Relaxed point defects in Ga2O3 (C2/m)

Each is one defect in a periodic cell, named by the atoms that it adds and removes. Nearby atoms may have rearranged, and its site needn't be the most stable one. Unless it was free, the lattice is the bulk crystal's, which may come from another functional.

Cu in place of one Ga atom (CuGa31O48, charge -2), loosely relaxed in r2SCAN:
80
Lattice="7.5162 1.5195 -5.6376 -6.1277 7.5977 -0.0024 4.7393 7.5977 5.6424" pbc="T T T"
O 3.42 6.087 -5.285
Ga 5.299 3.037 -4.586
Ga 5.316 6.066 -4.601
O 7.117 3.075 -4.327
O 0.989 7.558 -4.306
Ga 8.202 4.449 -3.992
Ga 2.077 6.185 -3.97
Cu 2.206 9.124 -3.92
O 4.859 1.517 -3.44
O 4.883 4.574 -3.428
O 5.001 7.583 -3.441
O 2.567 3.046 -2.194
O 2.576 6.089 -2.187
O 8.666 7.592 -2.227
O 2.574 12.143 -2.216
O 2.679 9.117 -2.061
Ga 5.421 4.553 -1.676
Ga -0.696 6.08 -1.692
Ga 5.397 7.593 -1.656
Ga -0.669 9.12 -1.714
Ga 5.399 10.625 -1.659
O 0.308 4.566 -1.377
O 6.415 6.074 -1.382
O 0.303 7.594 -1.381
O 6.406 9.109 -1.367
O 0.305 10.644 -1.382
O 6.405 12.146 -1.361
Ga 8.327 6.062 -1.075
Ga 8.321 9.11 -1.059
Ga 2.224 10.621 -1.051
Ga 2.235 1.5 -1.043
Ga 2.213 4.567 -1.039
Ga 2.222 7.62 -1.043
O 4.099 4.568 -0.35
O -2.001 6.042 -0.37
O 10.177 9.118 -0.379
O -1.985 9.156 -0.379
O 4.064 13.653 -0.386
O 4.119 7.579 -0.296
O 4.118 10.656 -0.305
O -4.005 7.604 0.231
O 8.154 7.587 0.327
O 2.035 12.149 0.346
O 2.052 3.044 0.354
O 2.037 6.082 0.367
O 2.036 9.115 0.429
O 8.15 10.642 0.351
Ga -2.243 7.595 1.026
Ga -2.198 10.64 1.029
Ga 3.942 12.166 1.047
Ga 3.915 15.196 1.046
Ga 3.924 6.087 1.075
Ga 3.917 9.121 1.086
O -0.289 4.512 1.368
O 5.843 6.082 1.362
O -0.315 7.583 1.359
O 5.839 9.143 1.375
O -0.293 10.654 1.373
O 5.845 12.193 1.405
Ga 0.666 6.048 1.639
Ga 6.83 7.614 1.642
Ga 0.661 9.109 1.668
Ga 6.834 10.673 1.678
Ga 0.718 12.165 1.661
O 3.577 4.559 2.208
O -2.506 9.128 2.194
O 3.57 10.654 2.226
O 3.49 13.652 2.203
O 3.593 7.599 2.252
O 1.131 9.122 3.439
O 1.15 12.162 3.439
O 1.207 15.193 3.386
Ga 4.066 7.603 4.047
Ga 4.045 10.642 4.002
Ga -2.09 12.156 3.985
O 5.06 9.132 4.235
O -1.08 13.666 4.234
Ga 0.795 10.649 4.603
Ga 0.828 13.701 4.606
O 2.674 10.657 5.26

Cu in place of one Ga atom (CuGa31O48, atomic moments summing to 1.9 μB), relaxed in r2SCAN:
80
Lattice="7.5162 1.5195 -5.6376 -6.1277 7.5977 -0.0024 4.7393 7.5977 5.6424" pbc="T T T"
O 3.421 6.068 -5.291
Ga 5.319 3.038 -4.594
Ga 5.312 6.079 -4.601
O 7.23 3.035 -4.259
O 1.101 7.604 -4.264
Ga 8.221 4.56 -3.973
Ga 2.091 6.081 -3.978
Ga 2.112 9.117 -3.968
O 4.955 1.519 -3.435
O 4.953 4.56 -3.437
O 4.915 7.593 -3.443
O 2.565 3.04 -2.205
O 2.565 6.079 -2.203
O 8.694 7.597 -2.203
O 2.564 9.116 -2.193
O 2.567 12.156 -2.201
Ga 5.426 4.56 -1.663
Ga -0.694 6.076 -1.664
Ga 5.423 7.604 -1.673
Ga -0.695 9.115 -1.666
Ga 5.42 10.621 -1.675
O 0.298 4.556 -1.372
O 6.421 6.083 -1.38
O 0.297 7.596 -1.368
O 6.425 9.113 -1.371
O 0.295 10.638 -1.374
O 6.42 12.141 -1.383
Ga 2.207 1.52 -1.049
Ga 2.206 4.56 -1.043
Ga 8.333 6.08 -1.043
Ga 2.205 7.596 -1.038
Ga 8.335 9.116 -1.042
Ga 2.203 10.636 -1.04
O 4.091 4.562 -0.355
O -2.039 6.058 -0.363
O 4.094 7.597 -0.354
O -2.039 9.136 -0.364
O 10.223 9.115 -0.351
O 4.092 10.633 -0.354
O 4.094 13.676 -0.353
O -4.09 7.595 0.342
O 2.034 3.044 0.351
O 2.033 6.081 0.359
O 8.166 7.595 0.357
O 2.033 9.115 0.362
O 8.167 10.633 0.357
O 2.037 12.156 0.355
Ga 3.925 6.078 1.049
Cu -2.211 7.595 0.994
Ga 3.926 9.117 1.049
Ga -2.205 10.633 1.039
Ga 3.927 12.155 1.045
Ga 3.929 15.196 1.044
O -0.3 4.557 1.378
O 5.835 6.077 1.376
O -0.31 7.597 1.39
O 5.834 9.118 1.378
O -0.3 10.637 1.374
O 5.834 12.159 1.374
Ga 0.69 6.08 1.662
Ga 6.831 7.598 1.665
Ga 0.689 9.115 1.664
Ga 6.83 10.639 1.663
Ga 0.702 12.154 1.663
O 3.565 4.554 2.204
O 3.572 7.596 2.207
O -2.599 9.115 2.193
O 3.572 10.638 2.206
O 3.571 13.677 2.205
O 1.178 9.113 3.435
O 1.178 12.149 3.435
O 1.179 15.191 3.436
Ga 4.042 7.59 3.981
Ga 4.044 10.631 3.98
Ga -2.089 12.146 3.975
O 5.038 9.11 4.271
O -1.091 13.666 4.265
Ga 0.813 10.628 4.594
Ga 0.816 13.669 4.591
O 2.707 10.632 5.285

Cu in place of one Ga atom (CuGa31O48, charge +2), relaxed in r2SCAN:
80
Lattice="7.5162 1.5195 -5.6376 -6.1277 7.5977 -0.0024 4.7393 7.5977 5.6424" pbc="T T T"
O 3.44 6.095 -5.3
Ga 5.322 3.039 -4.599
Ga 5.311 6.056 -4.609
O 7.236 3.04 -4.259
O 1.116 7.621 -4.272
Ga 8.223 4.567 -3.98
Ga 2.102 6.094 -3.987
Ga 2.106 9.132 -3.928
O 4.92 7.631 -3.46
O 4.948 1.526 -3.435
O 4.937 4.565 -3.437
O 2.583 3.054 -2.203
O 2.591 6.101 -2.207
O 8.685 7.611 -2.213
O 2.585 9.133 -2.171
O 2.582 12.158 -2.209
Ga 5.423 4.569 -1.664
Ga -0.665 6.095 -1.679
Ga -0.671 9.116 -1.682
Ga 5.43 7.615 -1.648
Ga 5.431 10.622 -1.647
O 0.307 4.569 -1.354
O 6.424 6.091 -1.409
O 0.315 7.608 -1.352
O 6.436 9.12 -1.379
O 0.295 10.647 -1.368
O 6.425 12.151 -1.399
Ga 2.203 1.544 -1.067
Ga 2.216 4.578 -1.038
Ga 8.336 6.09 -1.041
Ga 2.222 7.615 -1.022
Ga 8.346 9.12 -1.031
Ga 2.208 10.651 -1.022
O 4.089 4.574 -0.352
O 10.226 9.125 -0.35
O 4.096 13.687 -0.352
O -2.025 6.107 -0.347
O 4.098 7.608 -0.344
O -2.027 9.11 -0.346
O 4.097 10.638 -0.348
O 8.174 10.648 0.347
O 2.052 3.04 0.354
O 2.027 6.098 0.362
O -4.021 7.606 0.402
O 8.168 7.602 0.355
O 2.026 9.122 0.375
O 2.043 12.165 0.352
Cu -2.205 7.603 0.98
Ga -2.203 10.671 1.038
Ga 3.934 12.17 1.046
Ga 3.931 15.207 1.036
Ga 3.93 6.093 1.062
Ga 3.93 9.126 1.066
O -0.309 4.562 1.366
O 5.838 6.087 1.383
O -0.371 7.604 1.391
O 5.843 9.131 1.385
O -0.309 10.651 1.371
O 5.848 12.172 1.366
Ga 0.687 6.075 1.66
Ga 6.837 7.609 1.669
Ga 0.684 9.136 1.663
Ga 6.842 10.649 1.653
Ga 0.709 12.167 1.654
O 3.556 4.562 2.216
O 3.575 7.605 2.213
O -2.581 9.087 2.177
O 3.579 10.654 2.21
O 3.577 13.693 2.206
O 1.17 9.111 3.426
O 1.196 12.155 3.434
O 1.178 15.203 3.456
Ga 4.041 7.603 3.982
Ga 4.055 10.639 3.98
Ga -2.086 12.163 3.987
O 5.049 9.116 4.293
O -1.079 13.683 4.285
Ga 0.823 10.628 4.591
Ga 0.818 13.666 4.569
O 2.712 10.643 5.279

Cu in place of one Ga atom (CuGa31O48, charge +4), loosely relaxed in r2SCAN:
80
Lattice="7.5162 1.5195 -5.6376 -6.1277 7.5977 -0.0024 4.7393 7.5977 5.6424" pbc="T T T"
O 3.443 6.115 -5.28
Ga 5.198 3.155 -4.673
Ga 5.342 6.112 -4.596
O 7.07 3.236 -4.234
O 0.943 7.397 -4.244
Ga 8.296 4.57 -3.941
Ga 2.18 6.069 -3.932
Cu 1.069 9.116 -3.875
O 2.86 9.103 -3.936
O 5.307 1.523 -3.447
O 4.884 4.602 -3.422
O 5.018 7.617 -3.424
O 2.624 3.041 -2.231
O 2.574 12.125 -2.161
O 2.596 6.097 -2.15
O 8.7 7.591 -2.148
Ga 5.418 4.545 -1.658
Ga -0.675 6.077 -1.641
Ga 5.437 7.587 -1.637
Ga 5.44 10.638 -1.64
Ga 5.41 13.681 -1.607
Ga -0.676 9.108 -1.549
O 0.321 4.552 -1.372
O 0.38 7.605 -1.428
O 6.424 9.114 -1.354
O 0.358 10.623 -1.427
O 6.411 6.056 -1.324
O 6.416 12.165 -1.322
Ga 2.199 1.588 -1.075
Ga 2.234 4.519 -1.03
Ga 8.3 6.09 -1.029
Ga 8.317 9.128 -1.034
Ga 2.162 7.424 -0.819
Ga 2.154 10.795 -0.839
O 4.051 7.625 -0.378
O 4.051 10.61 -0.38
O 4.108 4.531 -0.326
O -2.025 6.122 -0.345
O -2.046 9.08 -0.337
O 10.199 9.124 -0.333
O 4.042 13.637 -0.334
O 2.024 9.121 0.239
O 2.061 3.005 0.357
O 2.05 5.994 0.43
O -4.093 7.599 0.442
O 8.114 7.623 0.41
O 8.13 10.635 0.367
O 2.022 12.208 0.423
Ga 3.939 9.111 1.031
Ga 3.798 15.1 0.983
Ga 3.925 6.043 1.108
Ga -2.064 7.593 1.081
Ga -2.186 10.631 1.077
Ga 3.938 12.158 1.098
O -0.19 7.599 1.332
O -0.268 10.621 1.328
O -0.275 4.542 1.393
O 5.8 6.094 1.426
O 5.809 9.124 1.41
O 5.836 12.186 1.398
Ga 0.704 6.05 1.735
Ga 6.785 7.61 1.723
Ga 0.755 9.132 1.681
Ga 6.787 10.648 1.662
Ga 0.65 12.166 1.688
O 3.528 7.607 2.199
O -2.512 9.098 2.212
O 3.545 10.621 2.202
O 3.568 4.529 2.254
O 3.495 13.664 2.253
O 1.178 12.15 3.433
O 1.19 9.13 3.45
O 1.147 15.212 3.51
Ga 4.005 7.61 3.979
Ga 4.026 10.646 3.984
O 5.021 9.123 4.338
O -1.105 13.693 4.332
Ga 0.797 10.65 4.587
Ga 0.828 13.625 4.571
O 2.672 10.689 5.276

Cu in place of one Ga atom (CuGa31O48, charge -4), relaxed in r2SCAN:
80
Lattice="7.5162 1.5195 -5.6376 -6.1277 7.5977 -0.0024 4.7393 7.5977 5.6424" pbc="T T T"
O 3.415 6.08 -5.294
Ga 5.292 3.025 -4.588
Ga 5.308 6.053 -4.602
O 0.956 7.53 -4.371
O 7.111 3.053 -4.328
Ga 8.199 4.427 -3.996
Ga 2.083 6.202 -3.972
Cu 2.142 9.048 -3.883
O 4.842 1.51 -3.443
O 4.877 4.556 -3.431
O 4.992 7.568 -3.447
O 2.57 3.042 -2.191
O 2.587 6.088 -2.191
O 8.662 7.583 -2.231
O 2.58 12.131 -2.224
O 2.76 9.117 -2.054
Ga 5.416 4.542 -1.675
Ga -0.698 6.081 -1.691
Ga 5.38 7.588 -1.658
Ga -0.671 9.114 -1.719
Ga 5.381 10.617 -1.661
O 0.309 4.565 -1.379
O 6.411 6.066 -1.392
O 0.324 7.593 -1.408
O 6.403 9.103 -1.378
O 0.319 10.634 -1.392
O 6.402 12.139 -1.363
Ga 8.319 6.05 -1.082
Ga 8.315 9.105 -1.068
Ga 2.237 10.612 -1.054
Ga 2.236 1.491 -1.039
Ga 2.215 4.565 -1.041
Ga 2.241 7.622 -1.045
O -2 6.036 -0.367
O -1.983 9.147 -0.379
O 10.168 9.113 -0.373
O 4.051 13.648 -0.383
O 4.098 4.56 -0.343
O 4.123 7.571 -0.275
O 4.124 10.66 -0.284
O -4.017 7.597 0.236
O 2.044 3.033 0.347
O 8.135 7.582 0.317
O 8.14 10.638 0.342
O 2.028 12.142 0.335
O 2.03 6.075 0.359
O 2.027 9.108 0.413
Ga -2.265 7.587 1.032
Ga -2.204 10.637 1.029
Ga 3.938 12.166 1.049
Ga 3.879 15.187 1.044
Ga 3.913 6.085 1.086
Ga 3.906 9.12 1.095
O -0.331 7.572 1.348
O -0.297 4.493 1.368
O 5.833 6.074 1.368
O 5.828 9.146 1.384
O -0.3 10.65 1.374
O 5.841 12.202 1.42
Ga 0.659 6.037 1.632
Ga 6.818 7.611 1.643
Ga 0.653 9.099 1.66
Ga 6.833 10.677 1.678
Ga 0.721 12.159 1.661
O 3.562 4.553 2.209
O -2.519 9.125 2.187
O 3.554 10.656 2.231
O 3.474 13.651 2.204
O 3.579 7.599 2.263
O 1.132 9.116 3.431
O 1.155 12.154 3.441
O 1.207 15.189 3.386
Ga 4.041 10.638 4.003
Ga -2.099 12.149 3.988
Ga 4.062 7.595 4.058
O 5.063 9.128 4.233
O -1.073 13.658 4.216
Ga 0.792 10.64 4.599
Ga 0.828 13.697 4.608
O 2.674 10.643 5.268

Cu in place of one Ga atom (CuGa31O48, charge -1, atomic moments summing to 1 μB), relaxed in r2SCAN:
80
Lattice="7.5162 1.5195 -5.6376 -6.1277 7.5977 -0.0024 4.7393 7.5977 5.6424" pbc="T T T"
O 3.414 6.037 -5.307
Ga 5.336 3.023 -4.607
Ga 5.301 6.07 -4.574
O 7.251 3.029 -4.26
O 1.129 7.611 -4.268
Ga 8.237 4.557 -3.968
Ga 2.118 6.087 -3.97
Ga 2.16 9.121 -3.978
O 4.976 1.512 -3.454
O 4.957 4.511 -3.437
O 4.806 7.423 -3.359
O 2.518 3.06 -2.229
O 2.515 6.074 -2.185
O 8.703 7.592 -2.203
O 2.572 9.116 -2.189
O 2.588 12.163 -2.198
Ga 5.431 4.56 -1.664
Ga 5.41 7.565 -1.672
Ga -0.686 9.147 -1.679
Ga 5.419 10.618 -1.704
Ga -0.708 6.087 -1.648
O 0.286 4.562 -1.364
O 0.287 7.614 -1.365
O 6.411 9.094 -1.382
O 0.333 10.656 -1.389
O 6.43 12.133 -1.385
O 6.442 6.065 -1.341
Ga 2.245 1.524 -1.055
Ga 8.328 9.109 -1.053
Ga 2.194 4.556 -1.041
Ga 8.345 6.079 -1.042
Ga 2.199 7.598 -1.035
Ga 2.224 10.641 -1.043
O -2.039 9.296 -0.46
O 4.09 4.595 -0.364
O -2.037 6.006 -0.363
O 10.234 9.108 -0.366
O 4.105 10.635 -0.352
O 4.111 13.681 -0.359
O 4.087 7.597 -0.335
O 2.024 3.068 0.342
O -4.077 7.603 0.319
O 8.169 10.615 0.343
O 2.029 6.086 0.369
O 8.184 7.594 0.355
O 2.038 9.121 0.366
O 2.06 12.158 0.364
Ga 3.928 6.08 1.046
Cu -2.216 7.581 1.033
Ga 3.932 9.114 1.046
Ga -2.199 10.622 1.019
Ga 3.944 12.162 1.049
Ga 3.956 15.196 1.04
O -0.301 4.544 1.4
O 5.845 6.08 1.38
O -0.31 7.588 1.405
O 5.843 9.111 1.366
O -0.284 10.643 1.362
O 5.845 12.172 1.356
Ga 6.826 10.644 1.641
Ga 0.68 6.077 1.663
Ga 6.846 7.598 1.66
Ga 0.677 9.104 1.655
Ga 0.711 12.155 1.659
O 3.584 4.56 2.195
O 3.585 7.598 2.213
O -2.61 9.167 2.195
O 3.593 10.637 2.206
O 3.594 13.685 2.204
O 1.179 9.108 3.428
O 1.185 12.143 3.428
O 1.202 15.186 3.424
Ga 4.067 7.588 3.982
Ga 4.055 10.629 3.985
Ga -2.071 12.139 3.964
O 5.058 9.11 4.263
O -1.071 13.66 4.259
Ga 0.821 10.624 4.588
Ga 0.846 13.671 4.604
O 2.713 10.606 5.284

Cu in place of one Ga atom (CuGa31O48, charge +1, atomic moments summing to 1 μB), loosely relaxed in r2SCAN:
80
Lattice="7.5162 1.5195 -5.6376 -6.1277 7.5977 -0.0024 4.7393 7.5977 5.6424" pbc="T T T"
O 3.428 6.073 -5.294
Ga 5.321 3.035 -4.597
Ga 5.314 6.072 -4.606
O 7.227 3.034 -4.259
O 1.101 7.602 -4.271
Ga 8.222 4.556 -3.976
Ga 2.096 6.08 -3.984
Ga 2.108 9.118 -3.966
O 4.925 7.614 -3.455
O 4.95 1.517 -3.432
O 4.948 4.562 -3.438
O 2.572 3.035 -2.201
O 2.578 6.078 -2.206
O 8.706 7.593 -2.206
O 2.57 9.116 -2.194
O 2.574 12.152 -2.205
Ga 5.43 4.557 -1.663
Ga -0.683 6.078 -1.664
Ga 5.433 7.602 -1.671
Ga -0.686 9.105 -1.667
Ga 5.429 10.612 -1.671
O 0.306 4.555 -1.362
O 6.427 6.08 -1.395
O 0.312 7.592 -1.369
O 6.439 9.109 -1.372
O 0.297 10.632 -1.37
O 6.425 12.137 -1.389
Ga 2.203 1.516 -1.042
Ga 2.216 4.561 -1.034
Ga 8.336 6.077 -1.042
Ga 2.217 7.598 -1.034
Ga 8.347 9.113 -1.042
Ga 2.21 10.634 -1.038
O 4.098 4.551 -0.353
O -2.03 6.079 -0.353
O 4.101 7.595 -0.357
O -2.031 9.108 -0.354
O 10.227 9.114 -0.351
O 4.1 10.63 -0.357
O 4.097 13.672 -0.351
O -4.087 7.592 0.346
O 2.041 3.035 0.354
O 2.042 6.076 0.357
O 8.17 7.593 0.355
O 2.04 9.116 0.361
O 8.174 10.635 0.354
O 2.042 12.153 0.351
Ga 3.932 6.077 1.047
Cu -2.204 7.594 0.983
Ga 3.931 9.115 1.047
Ga -2.203 10.633 1.036
Ga 3.931 12.155 1.04
Ga 3.927 15.194 1.042
O -0.298 4.555 1.37
O 5.838 6.076 1.376
O -0.304 7.595 1.387
O 5.839 9.118 1.376
O -0.297 10.64 1.371
O 5.842 12.155 1.371
Ga 0.696 6.078 1.66
Ga 6.835 7.596 1.663
Ga 0.694 9.116 1.659
Ga 6.84 10.635 1.659
Ga 0.709 12.156 1.658
O 3.564 4.546 2.205
O 3.574 7.594 2.205
O -2.578 9.089 2.184
O 3.575 10.638 2.206
O 3.573 13.673 2.208
O 1.187 9.114 3.431
O 1.187 12.152 3.436
O 1.178 15.192 3.438
Ga 4.043 7.588 3.98
Ga 4.048 10.63 3.98
Ga -2.091 12.142 3.977
O 5.041 9.108 4.272
O -1.088 13.662 4.267
Ga 0.82 10.626 4.596
Ga 0.817 13.67 4.593
O 2.71 10.638 5.285

Cu in place of one Ga atom (CuGa31O48, charge +3, atomic moments summing to 0.9 μB), loosely relaxed in r2SCAN:
80
Lattice="7.5162 1.5195 -5.6376 -6.1277 7.5977 -0.0024 4.7393 7.5977 5.6424" pbc="T T T"
O 3.428 6.142 -5.29
Ga 5.213 3.181 -4.655
Ga 5.322 6.114 -4.583
O 7.069 3.24 -4.233
O 0.94 7.39 -4.195
Ga 8.271 4.573 -3.939
Ga 2.17 6.067 -3.918
Cu 1.055 9.117 -3.858
O 2.869 9.115 -3.905
O 5.287 1.525 -3.436
O 4.827 4.627 -3.424
O 5.007 7.635 -3.425
O 2.641 3.059 -2.247
O 2.591 12.126 -2.166
O 2.6 6.1 -2.138
O 8.718 7.589 -2.141
Ga 5.399 4.563 -1.681
Ga -0.684 6.075 -1.656
Ga 5.444 7.594 -1.639
Ga 5.444 10.635 -1.646
Ga 5.418 13.678 -1.603
Ga -0.679 9.115 -1.55
O 0.318 4.556 -1.371
O 6.418 6.06 -1.352
O 0.363 7.604 -1.401
O 6.438 9.115 -1.353
O 0.343 10.636 -1.425
O 6.421 12.159 -1.342
Ga 2.185 1.621 -1.128
Ga 2.233 4.528 -1.038
Ga 8.308 6.083 -1.039
Ga 8.337 9.126 -1.027
Ga 2.163 7.422 -0.815
Ga 2.156 10.799 -0.848
O 4.054 7.642 -0.385
O 4.055 10.595 -0.387
O 4.108 4.527 -0.321
O -2.047 6.141 -0.347
O -2.072 9.06 -0.346
O 10.213 9.125 -0.328
O 4.053 13.63 -0.327
O 2.017 9.123 0.23
O 2.051 2.992 0.35
O 2.054 5.996 0.439
O 8.128 7.625 0.414
O 8.141 10.634 0.362
O 2.019 12.203 0.412
O -4.123 7.608 0.542
Ga 3.953 9.111 1.03
Ga 3.817 15.074 1.007
Ga 3.935 6.035 1.125
Ga -2.024 7.593 1.08
Ga -2.194 10.628 1.082
Ga 3.941 12.167 1.123
O -0.167 7.594 1.343
O -0.274 10.61 1.332
O -0.285 4.551 1.399
O 5.813 6.088 1.409
O 5.827 9.122 1.407
O 5.836 12.183 1.409
Ga 6.797 10.654 1.647
Ga 0.716 6.038 1.745
Ga 6.796 7.601 1.718
Ga 0.766 9.135 1.684
Ga 0.653 12.157 1.673
O 3.543 7.604 2.193
O -2.506 9.087 2.204
O 3.547 10.615 2.193
O 3.562 4.525 2.255
O 3.439 13.645 2.264
O 1.207 9.122 3.449
O 1.182 12.118 3.415
O 1.124 15.207 3.525
Ga 4.014 7.609 3.983
Ga 4.025 10.647 3.977
O 5.028 9.128 4.3
O -1.097 13.691 4.309
Ga 0.816 13.585 4.518
Ga 0.795 10.636 4.577
O 2.673 10.7 5.274

N in place of one O atom (Ga32NO47, charge -1), loosely relaxed in r2SCAN:
80
Lattice="7.5162 1.5195 -5.6376 -6.1277 7.5977 -0.0024 4.7393 7.5977 5.6424" pbc="T T T"
O 3.426 6.043 -5.268
Ga 5.315 3.042 -4.592
Ga 5.318 6.079 -4.594
O 7.202 3.04 -4.244
O 1.071 7.592 -4.248
Ga 8.227 4.541 -3.978
Ga 2.081 6.082 -3.982
Ga 2.136 9.114 -4.031
O 4.948 1.521 -3.445
O 4.946 4.557 -3.431
O 4.983 7.569 -3.41
O 2.558 3.012 -2.184
O 2.557 6.068 -2.206
O 8.683 7.602 -2.215
O 2.536 9.114 -2.208
O 2.575 12.156 -2.204
Ga 5.429 4.557 -1.663
Ga -0.701 6.068 -1.676
Ga -0.69 9.121 -1.679
Ga 5.437 7.591 -1.648
Ga 5.44 10.637 -1.649
O 0.304 4.55 -1.393
O 6.433 6.07 -1.363
O 0.292 7.591 -1.384
O 6.429 9.114 -1.358
O 0.305 10.644 -1.379
O 6.423 12.162 -1.351
Ga 8.338 6.078 -1.052
Ga 2.199 7.597 -1.062
Ga 2.205 10.63 -1.056
Ga 2.205 1.462 -0.998
Ga 2.204 4.545 -1.043
Ga 8.338 9.124 -1.05
O 4.093 4.579 -0.361
O -1.985 6.016 -0.354
O 4.087 7.601 -0.355
O 10.218 9.118 -0.36
O -1.982 9.181 -0.36
O 4.09 10.632 -0.353
O 4.092 13.672 -0.365
N -4.063 7.6 0.314
O 8.171 7.599 0.338
O 2.043 3.073 0.363
O 2.025 6.088 0.35
O 2.024 9.116 0.358
O 8.162 10.632 0.363
O 2.036 12.159 0.355
Ga 3.917 6.083 1.042
Ga -2.272 7.601 1.045
Ga -2.194 10.638 1.03
Ga 3.923 12.151 1.036
Ga 3.924 15.195 1.045
Ga 3.911 9.118 1.052
O -0.288 4.543 1.381
O 5.83 6.091 1.357
O -0.33 7.603 1.373
O 5.824 9.124 1.358
O -0.283 10.666 1.384
O 5.829 12.146 1.381
Ga 0.675 6.085 1.648
Ga 6.833 7.609 1.65
Ga 0.675 9.121 1.656
Ga 6.835 10.631 1.686
Ga 0.713 12.182 1.682
O 3.563 4.563 2.193
O 3.556 7.599 2.202
O -2.528 9.154 2.225
O 3.544 10.642 2.2
O 3.564 13.665 2.191
O 1.156 9.13 3.433
O 1.238 15.195 3.379
O 1.163 12.187 3.46
Ga 4.045 7.596 3.978
Ga 4.031 10.639 3.974
Ga -2.092 12.152 3.961
O 5.023 9.125 4.221
O -1.105 13.667 4.227
Ga 0.814 10.655 4.602
Ga 0.816 13.733 4.65
O 2.702 10.624 5.283

N in place of one O atom (Ga32NO47, charge +1), loosely relaxed in r2SCAN:
80
Lattice="7.5162 1.5195 -5.6376 -6.1277 7.5977 -0.0024 4.7393 7.5977 5.6424" pbc="T T T"
O 3.439 6.088 -5.279
Ga 5.352 3.053 -4.579
Ga 5.312 6.092 -4.572
O 7.244 3.047 -4.294
O 1.109 7.596 -4.266
Ga 8.215 4.575 -3.978
Ga 2.091 6.074 -3.988
Ga 2.093 9.121 -3.974
O 4.973 1.517 -3.439
O 4.956 4.57 -3.43
O 4.972 7.621 -3.375
O 2.521 2.997 -2.25
O 2.541 6.057 -2.211
O 8.654 7.623 -2.185
O 2.53 9.113 -2.196
O 2.554 12.165 -2.211
Ga 5.416 4.568 -1.655
Ga -0.707 6.058 -1.65
Ga -0.715 9.111 -1.661
Ga 5.413 7.596 -1.594
Ga 5.416 10.649 -1.593
O 0.3 4.545 -1.374
O 0.271 10.639 -1.381
O 6.445 12.162 -1.372
O 6.423 6.077 -1.35
O 0.264 7.587 -1.334
Ga 2.163 7.576 -1.066
Ga 2.16 10.651 -1.065
Ga 2.205 1.515 -1.026
Ga 2.193 4.547 -1.048
Ga 8.343 6.076 -1.045
Ga 8.379 9.121 -1.001
N 6.349 9.119 -0.792
O 4.066 4.555 -0.363
O 4.017 7.583 -0.351
O 10.246 9.114 -0.353
O 4.02 10.644 -0.354
O 4.107 13.656 -0.359
O -2.047 6.093 -0.343
O -2.046 9.115 -0.342
O 2.036 3.029 0.349
O -4.092 7.596 0.347
O 2.013 6.077 0.367
O 8.244 7.548 0.377
O 1.962 9.117 0.354
O 8.247 10.685 0.373
O 2.024 12.156 0.364
O 6.02 9.115 0.699
Ga 3.9 6.073 1.04
Ga 3.791 9.113 0.975
Ga 3.914 12.148 1.038
Ga -2.223 7.597 1.06
Ga -2.221 10.633 1.062
Ga 3.964 15.179 1.061
O 5.84 12.144 1.34
O -0.304 4.568 1.375
O 5.82 6.084 1.357
O -0.323 10.649 1.376
O -0.34 7.595 1.476
Ga 6.902 7.531 1.617
Ga 6.909 10.693 1.62
Ga 0.687 6.082 1.669
Ga 0.648 9.124 1.677
Ga 0.687 12.155 1.658
O 3.546 4.568 2.207
O 3.655 7.635 2.183
O 3.669 10.587 2.182
O 3.585 13.653 2.215
O -2.541 9.101 2.261
O 1.143 9.105 3.446
O 1.199 12.163 3.423
O 1.138 15.225 3.389
Ga 4.056 7.591 3.979
Ga 4.053 10.623 3.983
Ga -2.08 12.15 3.974
O 5.064 9.107 4.212
O -1.079 13.669 4.255
Ga 0.844 10.652 4.593
Ga 0.818 13.674 4.59
O 2.724 10.65 5.277

N in place of one O atom (Ga32NO47, charge +3), loosely relaxed in r2SCAN:
80
Lattice="7.5162 1.5195 -5.6376 -6.1277 7.5977 -0.0024 4.7393 7.5977 5.6424" pbc="T T T"
O 3.393 6.091 -5.305
Ga 5.226 3.046 -4.584
Ga 5.254 6.052 -4.607
O 7.111 3.078 -4.411
Ga 2.099 9.263 -4.178
O 1.152 7.711 -4.123
Ga 2.118 6.14 -3.948
O 4.934 1.549 -3.374
O 4.895 4.559 -3.425
O 4.87 7.571 -3.437
O 4.591 10.381 -3.155
N 3.18 10.236 -2.764
O 2.748 11.613 -2.543
O 2.624 3.009 -2.218
O 2.545 6.094 -2.154
O 8.725 7.562 -2.136
Ga 5.467 4.535 -1.694
Ga 5.411 7.549 -1.681
Ga 5.403 13.646 -1.654
Ga -0.668 6.055 -1.645
Ga -0.691 9.113 -1.621
Ga 5.473 10.575 -1.453
O 6.484 6.048 -1.409
O 6.445 9.047 -1.359
O 0.388 10.611 -1.425
O 6.416 12.118 -1.411
O 0.303 4.517 -1.339
O 0.332 7.603 -1.34
Ga 2.212 1.489 -1.109
Ga 2.217 4.509 -1.1
Ga 8.353 9.134 -1.02
Ga 8.287 6.242 -0.813
Ga 2.143 7.408 -0.822
Ga 2.184 10.671 -0.805
O 4.118 4.571 -0.385
O -2.022 6.05 -0.367
O 4.044 7.635 -0.394
O 10.212 9.088 -0.317
O 4.062 13.632 -0.348
O -1.999 9.111 -0.249
O 4.073 10.661 -0.248
O -4.055 7.587 0.248
O 2.063 3.001 0.302
O 2.006 9.082 0.302
O 8.136 10.636 0.336
O 1.994 12.205 0.334
O 8.166 7.651 0.448
O 2.014 6.003 0.454
Ga -2.196 10.709 0.926
Ga -2.208 7.486 0.976
Ga 3.922 6.055 1.093
Ga 3.937 9.118 1.106
Ga 3.97 12.187 1.117
Ga 3.959 15.256 1.125
O 5.816 6.097 1.345
Ga 0.608 3.054 1.428
O -0.35 4.572 1.443
O -0.344 7.587 1.447
O 5.821 9.153 1.375
O -0.325 10.605 1.367
O 5.864 12.203 1.407
Ga 6.787 7.628 1.697
Ga 0.679 9.097 1.691
Ga 6.838 10.665 1.673
Ga 0.639 12.16 1.679
Ga 0.665 6.063 1.763
O 3.564 4.497 2.198
O 3.538 7.589 2.201
O 3.501 10.653 2.215
O 3.614 13.708 2.222
O 1.202 9.104 3.435
O 1.162 12.146 3.416
O 1.215 15.174 3.421
Ga 4.008 7.583 3.988
Ga 3.999 10.615 3.981
O 5.033 9.101 4.223
O -1.126 13.654 4.274
Ga 0.812 10.639 4.582
Ga 0.801 13.652 4.552
O 2.669 10.654 5.286
